Relaxed structures: Fm-3m SrSe(100) on Fm-3m LaP(100)

1 cell of SrSe(100) on 1 of LaP(100), with [01-1] along [011]; the film is strained by −3.2% and −3.2% in the plane and +1.1% along its normal. The learned potential PET-MAD placed the film on the substrate, for up to three pairs of terminations. DFT then relaxed up to 6 Å on each side of the interface, with the rest of the substrate held and the rest of the film rigid, and the same atoms of each slab alone.

The interface (8 La, 8 P, 6 Se and 6 Sr atoms), relaxed in r2SCAN+rVV10:
28
Lattice="4.2778 0 0 0 4.2778 0 0 0 53.76" pbc="T T F"
P 4.277 0.009 6.942
La 2.141 2.151 6.993
La 0.003 0.008 9.937
P 2.133 2.144 9.904
P 0 0 12.917
La 2.139 2.139 12.917
La 0 0 15.941
P 2.139 2.139 15.941
P 0 0 18.966
La 2.139 2.139 18.966
La 0 0 21.991
P 2.139 2.139 21.991
La 2.14 2.133 25.005
P 0 4.272 25
P 2.139 2.128 27.995
La 0.002 4.267 28.003
Sr 2.139 2.124 31.094
Se 0 4.263 31.11
Se 2.138 2.123 34.24
Sr 4.277 4.262 34.254
Sr 2.138 2.122 37.39
Se 4.277 4.261 37.39
Se 2.138 2.122 40.548
Sr 4.277 4.261 40.548
Sr 2.141 2.126 43.709
Se 0.001 4.265 43.683
Sr 0.002 4.266 46.779
Se 2.141 2.128 46.865

The strained slab of Fm-3m SrSe(100) alone (6 Se and 6 Sr atoms), relaxed in r2SCAN+rVV10:
12
Lattice="4.2778 0 0 0 4.2778 0 0 0 28.8" pbc="T T F"
Se 0.001 4.264 6.507
Sr 2.14 2.124 6.591
Se 2.138 2.123 9.684
Sr 4.277 4.261 9.657
Sr 2.138 2.12 12.818
Se 4.277 4.259 12.818
Se 2.138 2.12 15.977
Sr 4.277 4.259 15.977
Sr 2.141 2.124 19.138
Se 0.001 4.263 19.112
Sr 0.002 4.264 22.207
Se 2.141 2.126 22.293
